Relaxed crystal structures

TaNiAl (Amm2), relaxed in r2SCAN:
{"group": "Amm2", "cell": {"a": 7.958, "b": 4.99, "c": 8.407}, "sites": [["Ta", "4c", 0.1784, 0, 0], ["Ta", "4c", 0.3033, 0, 0.3286], ["Ni", "2a", 0, 0, 0.4927], ["Ni", "2b", 0.5, 0, 0.8236], ["Ni", "4d", 0, 0.2407, 0.2496], ["Al", "4c", 0.2374, 0, 0.6701], ["Al", "4e", 0.5, 0.2427, 0.0697]]}

Ta2Al (P42/mnm), relaxed in r2SCAN:
{"group": "P4_2/mnm", "cell": {"a": 9.904, "c": 5.188}, "sites": [["Ta", "4f", 0.3979, 0.3979, 0], ["Ta", "8i", 0.1291, 0.4644, 0], ["Ta", "8j", 0.1814, 0.1814, 0.2518], ["Al", "2a", 0, 0, 0], ["Al", "8i", 0.0664, 0.7377, 0]]}

Ni2TaAl (Fm-3m), relaxed in PBEsol:
{"group": "Fm-3m", "cell": {"a": 5.92}, "sites": [["Ni", "8c", 0.25, 0.25, 0.25], ["Ta", "4a", 0, 0, 0], ["Al", "4b", 0.5, 0.5, 0.5]]}

Ta3Cr8Al (P3m1), relaxed in r2SCAN:
{"group": "P3m1", "cell": {"a": 4.833, "c": 7.946}, "sites": [["Ta", "1a", 0, 0, 0], ["Ta", "1a", 0, 0, 0.3808], ["Ta", "1b", "1/3", "2/3", 0.5053], ["Cr", "1c", "2/3", "1/3", 0.4423], ["Cr", "1c", "2/3", "1/3", 0.9424], ["Cr", "3d", 0.496, 0.504, 0.1901], ["Cr", "3d", 0.8357, 0.1643, 0.6933], ["Al", "1b", "1/3", "2/3", 0.8779]]}

Ta10Al6B (P-31m), relaxed in r2SCAN:
{"group": "P-31m", "cell": {"a": 7.794, "c": 5.264}, "sites": [["Ta", "2c", "1/3", "2/3", 0], ["Ta", "2d", "1/3", "2/3", 0.5], ["Ta", "6k", 0.2398, 0, 0.2602], ["Al", "6k", 0.4015, 0, 0.7544], ["B", "1a", 0, 0, 0]]}

Ta11Al4 (P2/m), relaxed in r2SCAN:
{"group": "P2/m", "cell": {"a": 9.972, "b": 5.182, "c": 10.051, "beta": 90.41}, "sites": [["Ta", "2m", 0.1282, 0, 0.4638], ["Ta", "2m", 0.2587, 0, 0.9343], ["Ta", "2m", 0.3967, 0, 0.397], ["Ta", "2m", 0.4637, 0, 0.1299], ["Ta", "2n", 0.036, 0.5, 0.6265], ["Ta", "2n", 0.1031, 0.5, 0.8974], ["Ta", "2n", 0.3712, 0.5, 0.963], ["Ta", "4o", 0.181, 0.2503, 0.1845], ["Ta", "4o", 0.3184, 0.2463, 0.6793], ["Al", "1a", 0, 0, 0], ["Al", "1h", 0.5, 0.5, 0.5], ["Al", "2m", 0.0667, 0, 0.736], ["Al", "2n", 0.2374, 0.5, 0.4349], ["Al", "2n", 0.4326, 0.5, 0.2399]]}

TaZnAl (Amm2), relaxed in r2SCAN:
{"group": "Amm2", "cell": {"a": 8.276, "b": 5.037, "c": 8.605}, "sites": [["Ta", "4c", 0.1906, 0, 0], ["Ta", "4c", 0.3149, 0, 0.3284], ["Zn", "2a", 0, 0, 0.4919], ["Zn", "2b", 0.5, 0, 0.8295], ["Zn", "4d", 0, 0.2402, 0.2515], ["Al", "4c", 0.2424, 0, 0.6661], ["Al", "4e", 0.5, 0.2433, 0.0737]]}

TaCuAl (Amm2), relaxed in r2SCAN:
{"group": "Amm2", "cell": {"a": 8.024, "b": 5.034, "c": 8.527}, "sites": [["Ta", "4c", 0.1828, 0, 0], ["Ta", "4c", 0.3114, 0, 0.3272], ["Cu", "2a", 0, 0, 0.4923], ["Cu", "2b", 0.5, 0, 0.8244], ["Cu", "4d", 0, 0.2394, 0.2521], ["Al", "4c", 0.2371, 0, 0.668], ["Al", "4e", 0.5, 0.2419, 0.0695]]}

Ta3AlB8 (P6/mmm), relaxed in r2SCAN:
{"group": "P6/mmm", "cell": {"a": 3.044, "c": 13.462}, "sites": [["Ta", "1a", 0, 0, 0], ["Ta", "2e", 0, 0, 0.2455], ["Al", "1b", 0, 0, 0.5], ["B", "4h", "1/3", "2/3", 0.1242], ["B", "4h", "1/3", "2/3", 0.3794]]}
